Computed properties of Mg3Y2Lu2Co2 (C2/m)

This crystal was built from Mg3Y4Co2 (P2/m; itself a constructed crystal) by replacing 50% of the Y by Lu in an ordered pattern, then rearranging the Y and Lu atoms into a pattern of space group C2/m.

Method
Our DFT code relaxed the cell in r2SCAN, with our DFT code's soft PAW datasets, plane waves to 500 eV, Gaussian smearing of 0.1 eV. That geometry also served for the hybrid HSE06 (our DFT code). A copy was also relaxed with PBEsol (our DFT code).

Computing times, on virtual CPUs of a shared AMD EPYC server
Method | k-points | One run
r2SCAN (our DFT code) | 5×4×5 | 1.9 min on 2 CPUs
r2SCAN (VASP) | 5×4×5 | not given
PBEsol (our DFT code) | 5×4×5 | 67 s on 2 CPUs
r2SCAN+rVV10 (our DFT code) | 5×4×5 | 72 s on 2 CPUs
HSE06 (our DFT code) | 5×4×5 | 94 s on 16 CPUs
HISS (our DFT code) | 5×4×5 | 96 s on 16 CPUs
One run is the wall time to compute the 18-atom cell from scratch, at fixed geometry with those k-points, plus any analysis of its bands, orbitals and charges, which differs between methods.

The properties listed below are for a state with no moment on Co. HSE06 tends to make a metal's bands too wide and its moments too large, so a GGA is often nearer to measurement. The density of states is a broadened average over interpolated bands, and can be 20% or more from the value at the Fermi level itself. The k-mesh alone can make changes of about 3% in the density of states, so its trend here is hardly resolved.

Structure
data_Mg3Y2Lu2Co2
_symmetry_space_group_name_H-M 'C2/m'
_symmetry_Int_Tables_number 12
_cell_length_a 16.235
_cell_length_b 7.34
_cell_length_c 7.415
_cell_angle_alpha 90
_cell_angle_beta 110.1
_cell_angle_gamma 90
loop_
_atom_site_label
_atom_site_fract_x
_atom_site_fract_y
_atom_site_fract_z
Mg1 0.25 0.25 0
Mg2 0.0008 0.2522 0.7117
Co1 0.1987 0.2456 0.3567
Y1 0.616 0 0.1037
Lu1 0.1144 0 0.101
Lu2 0.3366 0 0.3959
Y2 0.1569 0 0.6013

Stability
At 0 K, PBEsol finds no imaginary vibration at the zone centre.

Properties
Property | r2SCAN | HSE06 | PBEsol
Formation energy (eV/atom) | −0.095 | n/a | −0.151
Volume per atom (Å³) | 23.05 | n/a | 22.32
Bulk modulus (GPa) | n/a | n/a | 52
Density of states within 0.4 eV of E_F (states/eV per atom) | 0.82 | 0.58 | 0.90
Shear modulus (GPa) | n/a | n/a | 25

It has no band gap in r2SCAN. It has none in HSE06 or HISS either.